Relaxed surfaces of YBi (Fm-3m)

Miller indices refer to the conventional cell with roughly a = 6.3 Å. A slab's termination, or an adsorbate's site, needn't be the most stable one. Unless it was free, the lattice is the bulk crystal's, which may come from another functional.

A (100) slab (3 Bi and 3 Y atoms), relaxed in RPBE:
6
Lattice="4.5223 0 0 0 4.5223 0 0 0 21.6955" pbc="T T F"
Bi 2.261 2.261 7.52
Y 0 0 7.786
Bi 0 0 10.848
Y 2.261 2.261 10.848
Y 0 0 13.909
Bi 2.261 2.261 14.176

A (100) slab with H added as an adsorbate (6 Bi, 1 H and 6 Y atoms), relaxed in RPBE with the first 8 atoms held:
13
Lattice="4.5223 4.5223 0 -4.5223 4.5223 0 0 0 21.6955" pbc="T T F"
Bi -2.261 2.261 6.27
Bi 2.261 2.261 6.27
Y 0 0 6.536
Y 0 4.522 6.536
Bi 0 0 9.598
Y -2.261 2.261 9.598
Y 2.261 2.261 9.598
Bi 0 4.522 9.598
Y 0 4.522 12.694
Y 0 0 12.907
Bi -2.261 2.261 12.853
Bi 2.261 2.261 12.853
H 0 0 14.91

A (100) slab with H added as an adsorbate (6 Bi, 1 H and 6 Y atoms), relaxed in RPBE with the first 8 atoms held:
13
Lattice="4.5223 4.5223 0 -4.5223 4.5223 0 0 0 21.6955" pbc="T T F"
Bi -2.261 2.261 6.27
Bi 2.261 2.261 6.27
Y 0 0 6.536
Y 0 4.522 6.536
Bi 0 0 9.598
Y -2.261 2.261 9.598
Y 2.261 2.261 9.598
Bi 0 4.522 9.598
Y -0.096 4.426 12.625
Y 4.433 4.433 12.722
Bi 2.175 2.175 12.944
Bi 2.185 6.708 12.922
H 3.358 3.358 14.223

A (100) slab with H added as an adsorbate (6 Bi, 1 H and 6 Y atoms), relaxed in RPBE with the first 8 atoms held:
13
Lattice="4.5223 4.5223 0 -4.5223 4.5223 0 0 0 21.6955" pbc="T T F"
Bi -2.261 2.261 6.27
Bi 2.261 2.261 6.27
Y 0 0 6.536
Y 0 4.522 6.536
Bi 0 0 9.598
Y -2.261 2.261 9.598
Y 2.261 2.261 9.598
Bi 0 4.522 9.598
H -1.088 2.261 11.643
Y -0.309 4.265 12.625
Y 4.213 4.779 12.625
Bi 2.166 2.261 12.918
Bi 1.75 6.783 13.302

A (100) slab with CO added as an adsorbate (6 Bi, 1 C, 1 O and 6 Y atoms), relaxed in RPBE with the first 8 atoms held:
14
Lattice="4.5223 4.5223 0 -4.5223 4.5223 0 0 0 21.6955" pbc="T T F"
Bi -2.261 2.261 6.27
Bi 2.261 2.261 6.27
Y 0 0 6.536
Y 0 4.522 6.536
Bi 0 0 9.598
Y -2.261 2.261 9.598
Y 2.261 2.261 9.598
Bi 0 4.522 9.598
Y 0 0.007 12.709
Y 0 4.527 12.661
Bi -2.264 2.272 12.936
Bi 2.264 2.272 12.936
C 0 0.322 15.223
O 0 0.476 16.359
